Relaxed structures: Fm-3m Al(100) on I-42m Cu2HgSiTe4(001)

5 cells of Al(100) on 1 of Cu2HgSiTe4(001), with [031] along [100]; the film is strained by −2.7% and −2.7% in the plane and +3.1% along its normal. The learned potential PET-MAD placed the film on the substrate, for up to three pairs of terminations. DFT then relaxed up to 6 Å on each side of the interface, with the rest of the substrate held and the rest of the film rigid, and the same atoms of each slab alone.

The interface (Al30Cu8Hg4Si4Te16), relaxed in r2SCAN+rVV10:
62
Lattice="6.1213 0 0 0 6.1213 0 0 0 48" pbc="T T F"
Cu 3.059 0.046 6.913
Te 4.968 1.529 6.941
Te 1.196 4.625 6.942
Hg 3.053 3.045 8.439
Si 6.12 6.12 8.605
Te 1.426 1.411 10.165
Te 4.687 4.707 10.157
Cu 3.061 0 11.51
Cu 0 3.061 11.51
Te 4.463 1.659 12.861
Te 1.659 4.463 12.861
Hg 0 0 14.459
Si 3.061 3.061 14.459
Te 1.659 1.659 16.056
Te 4.463 4.463 16.056
Cu 3.061 0 17.407
Cu 0 3.061 17.407
Te 4.719 1.402 18.758
Te 1.402 4.719 18.758
Si 0 0 20.355
Hg 3.061 3.061 20.355
Te 1.402 1.402 21.953
Te 4.719 4.719 21.953
Cu 3.061 0 23.304
Cu 0 3.061 23.304
Te 4.457 1.662 24.642
Te 1.665 4.459 24.642
Hg 0.003 0.002 26.216
Si 3.061 3.061 26.252
Te 1.703 1.611 27.86
Te 4.417 4.517 27.857
Cu 0.002 3.07 29.215
Al 3.062 0.012 30.84
Al 5.484 1.22 30.811
Al 1.848 2.478 30.816
Al 4.277 3.668 30.814
Al 0.64 4.924 30.81
Al 1.223 0.646 32.865
Al 3.686 1.842 32.889
Al 0.002 3.074 32.908
Al 2.438 4.305 32.889
Al 4.902 5.5 32.865
Al 3.062 0.013 34.932
Al 5.5 1.236 34.925
Al 1.837 2.454 34.925
Al 4.287 3.693 34.925
Al 0.625 4.912 34.925
Al 1.226 0.625 36.967
Al 3.675 1.85 36.967
Al 0.002 3.074 36.967
Al 2.45 4.298 36.967
Al 4.899 5.522 36.967
Al 3.059 0.012 39.028
Al 5.508 1.236 39.028
Al 1.835 2.46 39.028
Al 4.284 3.685 39.028
Al 0.611 4.909 39.028
Al 1.224 0.623 41.097
Al 3.672 1.847 41.097
Al -0.001 3.072 41.097
Al 2.448 4.296 41.097
Al 4.897 5.52 41.097

The strained slab of Fm-3m Al(100) alone (Al30), relaxed in r2SCAN+rVV10:
30
Lattice="6.1213 0 0 0 6.1213 0 0 0 24" pbc="T T F"
Al 3.065 0.017 6.885
Al 5.513 1.241 6.885
Al 1.841 2.465 6.884
Al 4.289 3.689 6.884
Al 0.616 4.913 6.884
Al 1.229 0.629 8.949
Al 3.677 1.853 8.949
Al 0.004 3.077 8.949
Al 2.453 4.301 8.949
Al 4.902 5.526 8.949
Al 3.066 0.017 10.983
Al 5.514 1.241 10.983
Al 1.841 2.465 10.983
Al 4.29 3.689 10.983
Al 0.617 4.914 10.983
Al 1.23 0.629 13.024
Al 3.678 1.853 13.024
Al 0.005 3.078 13.024
Al 2.454 4.302 13.024
Al 4.903 5.526 13.024
Al 3.063 0.015 15.086
Al 5.512 1.24 15.086
Al 1.839 2.464 15.086
Al 4.287 3.688 15.086
Al 0.615 4.912 15.086
Al 1.228 0.627 17.155
Al 3.676 1.851 17.155
Al 0.003 3.075 17.155
Al 2.452 4.299 17.155
Al 4.9 5.524 17.155
